Relaxed crystal structures

TaN (P63/mmc), relaxed in r2SCAN:
{"group": "P6_3/mmc", "cell": {"a": 2.945, "c": 11.375}, "sites": [["Ta", "4f", "1/3", "2/3", 0.124], ["N", "2a", 0, 0, 0], ["N", "2b", 0, 0, 0.25]]}

Ta9N8 (P-6m2), relaxed in r2SCAN:
{"group": "P-6m2", "cell": {"a": 8.804, "c": 2.885}, "sites": [["Ta", "3k", 0.1119, 0.8881, 0.5], ["Ta", "3k", 0.445, 0.555, 0.5], ["Ta", "3k", 0.7785, 0.2215, 0.5], ["N", "6l", 0.3351, 0.0004, 0], ["N", "1c", "1/3", "2/3", 0], ["N", "1e", "2/3", "1/3", 0]]}

TaN (P-6), relaxed in r2SCAN:
{"group": "P-6", "cell": {"a": 7.842, "c": 2.904}, "sites": [["Ta", "1a", 0, 0, 0], ["Ta", "3k", 0.2819, 0.8527, 0.5], ["Ta", "3k", 0.7083, 0.1395, 0.5], ["N", "3j", 0.224, 0.2785, 0], ["N", "3j", 0.6246, 0.5278, 0], ["N", "1c", "1/3", "2/3", 0]]}

TaN (P-6m2), relaxed in r2SCAN:
{"group": "P-6m2", "cell": {"a": 2.938, "c": 34.476}, "sites": [["Ta", "1e", "2/3", "1/3", 0], ["Ta", "2h", "1/3", "2/3", 0.0819], ["Ta", "2h", "1/3", "2/3", 0.1654], ["Ta", "2h", "1/3", "2/3", 0.2491], ["Ta", "2h", "1/3", "2/3", 0.3327], ["Ta", "2h", "1/3", "2/3", 0.4164], ["Ta", "1d", "1/3", "2/3", 0.5], ["N", "2g", 0, 0, 0.0409], ["N", "2g", 0, 0, 0.1237], ["N", "2g", 0, 0, 0.2073], ["N", "2g", 0, 0, 0.2909], ["N", "2g", 0, 0, 0.3745], ["N", "2g", 0, 0, 0.4582]]}

TaN (P3m1), relaxed in r2SCAN:
{"group": "P3m1", "cell": {"a": 2.944, "c": 19.902}, "sites": [["Ta", "1b", "1/3", "2/3", 0], ["Ta", "1b", "1/3", "2/3", 0.1446], ["Ta", "1b", "1/3", "2/3", 0.2891], ["Ta", "1c", "2/3", "1/3", 0.4309], ["Ta", "1c", "2/3", "1/3", 0.575], ["Ta", "1b", "1/3", "2/3", 0.7167], ["Ta", "1c", "2/3", "1/3", 0.8583], ["N", "1a", 0, 0, 0.0722], ["N", "1a", 0, 0, 0.2169], ["N", "1a", 0, 0, 0.36], ["N", "1a", 0, 0, 0.503], ["N", "1a", 0, 0, 0.646], ["N", "1a", 0, 0, 0.7875], ["N", "1a", 0, 0, 0.9291]]}

TaN (P-6m2), relaxed in PBEsol:
{"group": "P-6m2", "cell": {"a": 2.927, "c": 34.274}, "sites": [["Ta", "1e", "2/3", "1/3", 0], ["Ta", "2h", "1/3", "2/3", 0.0815], ["Ta", "2h", "1/3", "2/3", 0.1651], ["Ta", "2h", "1/3", "2/3", 0.2489], ["Ta", "2h", "1/3", "2/3", 0.3326], ["Ta", "2h", "1/3", "2/3", 0.4163], ["Ta", "1d", "1/3", "2/3", 0.5], ["N", "2g", 0, 0, 0.0408], ["N", "2g", 0, 0, 0.1233], ["N", "2g", 0, 0, 0.207], ["N", "2g", 0, 0, 0.2907], ["N", "2g", 0, 0, 0.3744], ["N", "2g", 0, 0, 0.4581]]}
